Crystal record: CaMg7O8 (P3m1)

CaMg7O8 was built from CaZn7O8 (P3m1; itself a constructed crystal) by replacing Zn by Mg.

Our DFT code relaxed the cell in PBEsol, with our DFT code's soft PAW datasets, plane waves to 420 eV, Gaussian smearing of 0.02 eV. That geometry also served for G0W0@HSE06 (VASP). A copy was also relaxed with r2SCAN (our DFT code).

Computing times, on virtual CPUs of a shared AMD EPYC server
Method | k-points | One run
PBEsol (our DFT code) | 4×4×5 | 38 s on 1 CPU
r2SCAN (our DFT code) | 4×4×5 | 26 s on 1 CPU
HSE06 (VASP) | 2×2×3 | not given
G0W0@HSE06 (VASP) | 2×2×2 | not given
evGW0@r2SCAN (VASP) | 2×2×2 | not given
G0W0+BSE (VASP) | 4×4×5 | not given
One run is the wall time to compute the 16-atom cell from scratch, at fixed geometry with those k-points, plus any analysis of its bands, orbitals and charges, which differs between methods. The time of a method with +BSE in its name includes its semilocal bands and screening, but not the run whose gap it borrows.

The G0W0@HSE06 gap is rough, as its basis and k-mesh aren't fully converged.

{"space_group": "P3m1 (No. 156)", "abc_angstrom": [6.755, 6.755, 5.031], "angles": [90, 90, 120], "sites": [["O", "1a", 0, 0, 0.4309], ["O", "1b", 0.3333, 0.6667, 0.8868], ["O", "3d", 0.0024, 0.5012, 0.3842], ["O", "3d", 0.3593, 0.1796, 0.882], ["Ca", "1a", 0, 0, 0.9758], ["Mg", "1b", 0.3333, 0.6667, 0.4855], ["Mg", "3d", 0.5003, 0.0006, 0.9865], ["Mg", "3d", 0.3422, 0.1711, 0.4893]]}

At 0 K, PBEsol finds no imaginary vibration at the zone centre.

Property | PBEsol | G0W0@HSE06 | r2SCAN
Band gap (eV) | 3.25 | 6.16 | 4.06
Formation energy (eV/atom) | −2.657 | n/a | −2.852
Volume per atom (Å³) | 12.43 | n/a | 12.41
Mean static permittivity | 6.6 | n/a | 6.1
Bulk modulus (GPa) | 97 | n/a | 110

In PBEsol the gap is direct; the valence edge is mainly O p; the conduction edge is mainly Mg s and O s. The self-consistent evGW0@r2SCAN in the program VASP gives a band gap of 6.03 eV. The force field rigid-ion Morse has no result, as it relaxes the crystal to another structure. Excitons were added by the Bethe-Salpeter equation (G0W0+BSE, in VASP), on r2SCAN bands moved rigidly to the gap of G0W0@HSE06. The equation's k-mesh and limited bands can put its refractive index 5% off, or 10% near the absorption edge. Too narrow a borrowed gap puts the excitons too low by as much, and an index too high. In G0W0+BSE, the mean refractive index at 589 nm is 1.69.